Relaxed structures: Immm Rb2PtS2(011) on I-42m Cu2HgSiTe4(103)

3 cells of Rb2PtS2(011) on 1 of Cu2HgSiTe4(103), with [11-1] along [010]; the film is strained by +4.3% and −3.8% in the plane and +0.3% along its normal. The learned potential PET-MAD placed the film on the substrate, for up to three pairs of terminations. DFT then relaxed up to 6 Å on each side of the interface, with the rest of the substrate held and the rest of the film rigid, and the same atoms of each slab alone.

The interface (14 Cu, 7 Hg, 12 Pt, 24 Rb, 24 S, 7 Si and 28 Te atoms), relaxed in r2SCAN+rVV10:
116
Lattice="6.1213 0 0 -3.0606 10.9123 0 0 0 60.48" pbc="T T F"
Te 1.306 1.284 7.396
Te -1.535 8.102 8.211
Si -2.622 10.261 8.532
Te 4.919 4.153 9.033
Hg 3.11 2.075 9.437
Cu 3.493 6.19 9.424
Te 1.556 10.506 10.039
Cu -0.131 8.555 10.325
Te 1.352 6.487 10.673
Si 0.013 4.392 11.221
Te 1.434 2.368 11.775
Cu -0.013 0.267 12.024
Te -1.427 9.257 12.433
Hg 3.061 6.984 12.87
Te 4.719 4.725 13.318
Cu 3.061 2.815 13.697
Te 4.463 0.69 13.937
Si 0 9.559 14.524
Te 1.402 7.516 15.111
Cu 0 5.391 15.351
Te 1.659 3.481 15.73
Hg 0 1.222 16.178
Te -1.402 9.876 16.626
Cu 3.061 7.966 17.005
Te 4.463 5.84 17.245
Si 3.061 3.797 17.832
Te 4.463 1.754 18.419
Cu 0 10.541 18.659
Te 1.659 8.631 19.038
Hg 0 6.373 19.486
Te 1.659 4.114 19.934
Cu 0 2.204 20.313
Te 1.402 0.079 20.553
Si 3.061 8.948 21.14
Te -1.658 6.905 21.726
Cu 3.061 4.779 21.966
Te 4.719 2.87 22.345
Hg 3.061 0.611 22.793
Te 1.658 9.264 23.242
Cu 0 7.355 23.62
Te 1.402 5.229 23.861
Si 0 3.186 24.447
Te 1.416 1.153 25.022
Cu 3.047 9.953 25.292
Te -1.422 7.999 25.617
Hg 3.064 5.733 26.127
Te 4.701 3.455 26.564
Cu 2.868 1.648 27.078
Te 1.317 10.416 27.138
Si 0.005 8.28 27.705
Cu 0.5 3.98 28.085
Te 1.448 6.287 28.445
Hg 0.432 0.127 28.768
Te 1.869 2.334 29.328
Te -1.395 8.669 29.722
Cu 2.717 7.254 30.427
Rb 4.804 2.773 31.752
Rb 0.735 10.188 32.021
Rb -0.319 6.272 32.095
S 0.659 0.204 32.584
S 1.696 3.808 32.611
S 2.597 7.464 32.615
Pt 2.019 1.763 33.801
Pt 3.001 5.383 33.8
Pt -2.095 9.052 33.764
S 3.382 3.351 34.974
S -1.758 6.992 34.995
S -0.754 10.589 34.988
Rb 5.354 0.748 35.594
Rb 0.273 4.369 35.632
Rb 1.283 8.018 35.639
Rb 2.578 1.616 37.792
Rb 3.598 5.253 37.792
Rb -1.503 8.891 37.792
S -0.501 2.629 38.396
S 0.52 6.267 38.396
S 1.54 9.904 38.396
Pt 5.943 0.563 39.61
Pt 0.842 4.201 39.61
Pt 1.862 7.838 39.61
S 1.169 2.133 40.817
S 2.189 5.77 40.817
S 3.21 9.408 40.817
Rb 4.213 3.137 41.428
Rb -0.888 6.774 41.428
Rb 0.132 10.411 41.428
Rb 0.439 0.325 43.643
Rb 1.459 3.962 43.643
Rb 2.479 7.6 43.643
S 3.482 1.339 44.247
S 4.502 4.976 44.247
S -0.599 8.613 44.247
Pt 4.824 2.91 45.461
Pt -0.277 6.548 45.461
Pt 0.743 10.185 45.461
S 5.152 0.842 46.667
S 0.051 4.479 46.667
S 1.071 8.117 46.667
Rb 2.074 1.846 47.279
Rb 3.094 5.483 47.279
Rb -2.007 9.121 47.279
Rb -0.691 2.717 49.452
Rb 0.329 6.355 49.452
Rb 1.349 9.992 49.452
S 1.331 0.114 50.093
S 2.351 3.752 50.093
S 3.372 7.389 50.093
Pt 2.691 1.688 51.291
Pt 3.712 5.325 51.291
Pt -1.39 8.963 51.291
S 4.018 3.268 52.505
S -1.083 6.906 52.505
S -0.063 10.543 52.505
Rb -0.119 0.701 53.065
Rb 0.901 4.338 53.065
Rb 1.921 7.975 53.065

The strained slab of Immm Rb2PtS2(011) alone (12 Pt, 24 Rb and 24 S atoms), relaxed in r2SCAN+rVV10:
60
Lattice="6.1213 0 0 -3.0606 10.9123 0 0 0 34.56" pbc="T T F"
Rb 4.795 2.736 6.804
Rb -0.305 6.372 6.808
Rb 0.712 10.009 6.803
S 0.661 0.168 7.298
S 1.682 3.805 7.298
S 2.703 7.443 7.297
Pt 1.991 1.751 8.524
Pt 3.011 5.389 8.524
Pt -2.09 9.026 8.524
S 3.343 3.33 9.731
S -1.758 6.967 9.732
S -0.738 10.605 9.731
Rb 5.371 0.724 10.366
Rb 0.271 4.36 10.368
Rb 1.291 7.999 10.366
Rb 2.58 1.606 12.537
Rb 3.6 5.243 12.537
Rb -1.501 8.881 12.537
S -0.498 2.619 13.141
S 0.522 6.257 13.141
S 1.542 9.894 13.141
Pt 5.945 0.553 14.354
Pt 0.844 4.191 14.354
Pt 1.864 7.828 14.354
S 1.172 2.123 15.561
S 2.192 5.76 15.561
S 3.212 9.398 15.561
Rb 4.216 3.127 16.173
Rb -0.886 6.764 16.173
Rb 0.135 10.401 16.173
Rb 0.441 0.315 18.387
Rb 1.462 3.952 18.387
Rb 2.482 7.59 18.387
S 3.485 1.329 18.992
S 4.505 4.966 18.992
S -0.596 8.604 18.992
Pt 4.827 2.9 20.205
Pt -0.274 6.537 20.205
Pt 0.746 10.175 20.205
S 5.154 0.832 21.412
S 0.053 4.47 21.412
S 1.073 8.107 21.412
Rb 2.077 1.836 22.024
Rb 3.097 5.473 22.024
Rb -2.004 9.111 22.024
Rb -0.689 2.708 24.197
Rb 0.331 6.345 24.197
Rb 1.352 9.982 24.197
S 1.334 0.104 24.838
S 2.354 3.741 24.838
S 3.374 7.379 24.838
Pt 2.694 1.678 26.036
Pt 3.714 5.316 26.036
Pt -1.387 8.953 26.036
S 4.02 3.258 27.25
S -1.081 6.896 27.25
S -0.06 10.533 27.25
Rb -0.117 0.691 27.809
Rb 0.904 4.328 27.809
Rb 1.924 7.965 27.809

The interface (14 Cu, 7 Hg, 12 Pt, 24 Rb, 24 S, 7 Si and 28 Te atoms), relaxed in r2SCAN+rVV10:
116
Lattice="6.1213 0 0 -3.0606 10.9123 0 0 0 60.48" pbc="T T F"
Te 1.863 9.787 7.419
Te 2.043 5.284 7.894
Cu 3.159 0.348 8.192
Hg 0.484 7.435 8.508
Te 1.195 1.51 9.015
Cu 0.477 4.053 9.316
Si 3.102 10.211 9.561
Cu 2.829 5.99 10.226
Te -1.694 8.099 10.152
Te 4.631 4.17 10.838
Hg 3.065 1.802 11.171
Te 1.664 10.469 11.666
Cu -0.017 8.563 12.035
Te 1.398 6.445 12.312
Si 0 4.408 12.879
Te 1.402 2.365 13.466
Cu 0 0.24 13.706
Te -1.402 9.243 14.085
Hg 3.061 6.984 14.533
Te 4.719 4.725 14.981
Cu 3.061 2.815 15.36
Te 4.463 0.69 15.6
Si 0 9.559 16.186
Te 1.402 7.516 16.773
Cu 0 5.391 17.014
Te 1.659 3.481 17.392
Hg 0 1.222 17.84
Te -1.402 9.876 18.289
Cu 3.061 7.966 18.667
Te 4.463 5.84 18.908
Si 3.061 3.797 19.494
Te 4.463 1.754 20.081
Cu 0 10.541 20.321
Te 1.659 8.631 20.7
Hg 0 6.373 21.148
Te 1.659 4.114 21.596
Cu 0 2.204 21.975
Te 1.402 0.079 22.215
Si 3.061 8.948 22.802
Te -1.658 6.905 23.389
Cu 3.061 4.779 23.629
Te 4.719 2.87 24.008
Hg 3.06 0.606 24.471
Te 1.647 9.246 24.918
Cu -0.08 7.37 25.319
Te 1.397 5.251 25.493
Si 0.036 3.179 26.09
Te 1.306 1.028 26.686
Cu 2.74 9.862 27.243
Te -1.298 8.15 27.43
Hg 3.084 5.54 27.74
Cu 3.367 1.528 27.98
Te 4.89 3.525 28.244
Si 1.047 8.527 28.356
Te 1.429 10.736 29.419
Te 1.895 6.743 29.909
Rb -1.107 7.962 31.745
Rb 1.042 0.654 31.814
Rb -0.092 4.272 31.869
S 4.094 1.688 32.575
S 3.051 5.355 32.605
S 2.033 8.987 32.635
Pt 2.696 3.274 33.739
Pt 1.684 6.92 33.802
Pt 0.665 10.552 33.79
S 2.349 1.232 34.941
S 1.333 4.828 34.954
S 0.31 8.488 34.959
Rb 5.448 2.247 35.581
Rb 4.44 5.896 35.583
Rb 3.426 9.535 35.585
Rb 2.114 3.129 37.76
Rb 1.094 6.766 37.76
Rb 0.073 10.403 37.76
S 0.091 0.505 38.364
S -0.929 4.142 38.364
S -1.95 7.78 38.364
Pt 4.87 2.076 39.578
Pt 3.85 5.714 39.578
Pt 2.829 9.351 39.578
S 4.542 0.008 40.784
S 3.522 3.646 40.784
S 2.502 7.283 40.784
Rb 1.498 1.012 41.396
Rb 0.478 4.649 41.396
Rb -0.542 8.287 41.396
Rb 4.253 1.838 43.61
Rb 3.232 5.475 43.61
Rb 2.212 9.113 43.61
S 1.209 2.852 44.215
S 0.189 6.489 44.215
S -0.831 10.126 44.215
Pt 0.887 0.785 45.428
Pt -0.133 4.423 45.428
Pt -1.153 8.06 45.428
S -0.46 2.355 46.635
S -1.48 5.992 46.635
S -2.501 9.63 46.635
Rb 2.617 3.359 47.247
Rb 1.597 6.996 47.247
Rb 0.577 10.634 47.247
Rb 0.282 0.593 49.42
Rb -0.738 4.23 49.42
Rb -1.759 7.868 49.42
S 3.36 1.627 50.061
S 2.34 5.264 50.061
S 1.32 8.902 50.061
Pt 2 3.201 51.259
Pt 0.98 6.838 51.259
Pt -0.04 10.476 51.259
S 1.694 1.144 52.473
S 0.673 4.781 52.473
S -0.347 8.419 52.473
Rb 4.81 2.213 53.032
Rb 3.79 5.851 53.032
Rb 2.77 9.488 53.032
